Relaxed structures from a DFT study of a free-standing (101) film of 8 cation layers cut from polar orthorhombic (Pca21) HfO2; polar axis c, at -1.5% biaxial strain, bare, faces named by its polarization as cut

They can include metastable forms, forms that only their symmetry keeps from distorting, and reference structures, such as a clean host or a free molecule. Many lattices were held, and may come from another functional. Learned potentials proposed many of the starting structures, and made any amorphous part.

A bulk crystal (HfO2), relaxed in r2SCAN+rVV10 with the lattice of the film's plane held:
{"group": "Pc", "cell": {"a": 5.032, "b": 4.939, "c": 5.223, "beta": 91.62}, "sites": [["Hf", "2a", 0.2569, 0.2702, 0.466], ["Hf", "2a", 0.7558, 0.268, 0.0339], ["O", "2a", 0.0069, 0.4545, 0.7364], ["O", "2a", 0.3872, 0.0768, 0.13], ["O", "2a", 0.5071, 0.4569, 0.7616], ["O", "2a", 0.8882, 0.0753, 0.3723]]}

A film (16 Hf and 32 O atoms), relaxed in r2SCAN+rVV10:
48
Lattice="4.9395 0 0 0 7.1493 0 0 0 29.4" pbc="T T F"
O 1.916 5.961 6.994
O 4.634 3.022 7.825
Hf 1.291 4.205 7.834
O 2.131 2.075 7.961
Hf 1.226 0.26 8.182
O 0.042 5.678 8.554
Hf 3.581 2.411 9.424
O 2.493 4.318 9.373
O 4.879 0.815 9.786
O 2.394 7.143 9.76
Hf 3.828 5.695 10.175
O 4.714 3.81 10.543
O 2.307 2.304 11.111
Hf 1.376 0.482 11.598
O 2.433 5.403 11.851
O 4.891 6.154 11.852
Hf 1.165 3.751 12.006
O 0.221 1.888 12.507
O 2.627 0.465 13.166
Hf 3.595 5.689 13.564
O 2.515 3.475 13.744
O 0.075 4.201 13.754
Hf 3.832 1.905 14.027
O 4.743 0.001 14.482
O 2.359 5.666 15.147
Hf 1.376 3.78 15.502
O 2.438 1.609 15.715
O 4.855 2.373 15.752
Hf 1.175 7.14 15.949
O 0.237 5.252 16.466
O 2.576 3.708 17.132
Hf 3.598 1.879 17.524
O 2.609 6.885 17.624
O 0.198 0.557 17.652
Hf 3.769 5.148 17.919
O 4.739 3.371 18.487
O 2.572 1.727 19.325
Hf 1.35 7.039 19.34
O 2.262 4.99 19.52
O 4.59 5.935 19.639
Hf 1.207 3.291 20.075
O 0.24 1.438 20.323
O 2.217 6.977 21.111
Hf 3.542 1.301 21.39
Hf 3.598 5.279 21.361
O 0.228 4.108 21.527
O 2.719 3.169 21.59
O 4.245 6.85 22.406

A film (16 Hf and 32 O atoms), relaxed in r2SCAN+rVV10:
48
Lattice="4.9395 0 0 0 7.1493 0 0 0 29.3" pbc="T T F"
O 1.747 6.029 7.005
O 0.22 2.563 7.821
O 2.666 1.627 7.884
Hf 1.099 0.453 8.047
Hf 1.043 4.432 8.021
O 4.655 5.904 8.296
O 2.678 4.292 9.092
Hf 3.649 2.442 9.335
O 2.091 6.945 9.766
O 4.704 0.743 9.887
O 0.074 4.004 10.088
Hf 3.791 5.843 10.07
O 2.253 2.353 10.936
Hf 1.27 0.581 11.489
O 2.633 5.182 11.751
O 0.101 6.006 11.787
Hf 1.106 3.851 11.888
O 0.081 2.019 12.286
O 2.649 0.45 12.971
Hf 3.615 5.722 13.463
O 2.378 3.381 13.649
O 4.914 4.15 13.689
Hf 3.797 1.94 13.903
O 4.787 0.052 14.297
O 2.318 5.661 15.004
Hf 1.327 3.774 15.396
O 2.445 1.562 15.608
O 4.848 2.333 15.651
Hf 1.145 7.141 15.837
O 0.179 5.263 16.329
O 2.552 3.692 17.011
Hf 3.576 1.861 17.411
O 0.166 0.533 17.549
O 2.574 6.859 17.515
Hf 3.74 5.131 17.811
O 4.722 3.36 18.366
O 2.546 1.71 19.213
Hf 1.322 7.021 19.23
O 2.235 4.971 19.411
O 4.564 5.916 19.532
Hf 1.181 3.273 19.966
O 0.212 1.422 20.209
O 2.19 6.959 21.002
Hf 3.516 1.283 21.279
Hf 3.571 5.261 21.253
O 0.199 4.087 21.417
O 2.691 3.151 21.479
O 4.219 6.833 22.295

A film (16 Hf and 32 O atoms), relaxed in r2SCAN+rVV10:
48
Lattice="4.9395 0 0 0 7.1493 0 0 0 29.4" pbc="T T F"
O 1.94 5.924 6.998
O 4.66 2.975 7.822
Hf 1.312 4.168 7.836
O 2.154 2.036 7.965
Hf 1.245 0.223 8.181
O 0.059 5.639 8.545
Hf 3.605 2.376 9.423
O 2.521 4.283 9.369
O 4.893 0.768 9.788
O 2.408 7.102 9.762
Hf 3.853 5.663 10.173
O 4.743 3.774 10.532
O 2.326 2.27 11.108
Hf 1.395 0.449 11.597
O 2.463 5.361 11.85
O 4.923 6.106 11.852
Hf 1.185 3.718 12.004
O 0.238 1.853 12.501
O 2.652 0.429 13.16
Hf 3.618 5.653 13.563
O 2.532 3.436 13.743
O 0.091 4.157 13.753
Hf 3.853 1.871 14.025
O 4.766 7.114 14.476
O 2.375 5.63 15.141
Hf 1.394 3.744 15.5
O 2.46 1.57 15.713
O 4.877 2.332 15.752
Hf 1.193 7.105 15.947
O 0.252 5.215 16.46
O 2.598 3.672 17.128
Hf 3.618 1.842 17.522
O 2.627 6.846 17.622
O 0.214 0.516 17.651
Hf 3.789 5.111 17.918
O 4.76 3.334 18.484
O 2.59 1.691 19.323
Hf 1.368 7.002 19.338
O 2.28 4.953 19.519
O 4.609 5.898 19.639
Hf 1.225 3.255 20.075
O 0.257 1.402 20.318
O 2.234 6.941 21.11
Hf 3.56 1.265 21.388
Hf 3.615 5.242 21.36
O 0.243 4.069 21.527
O 2.735 3.132 21.588
O 4.264 6.814 22.402
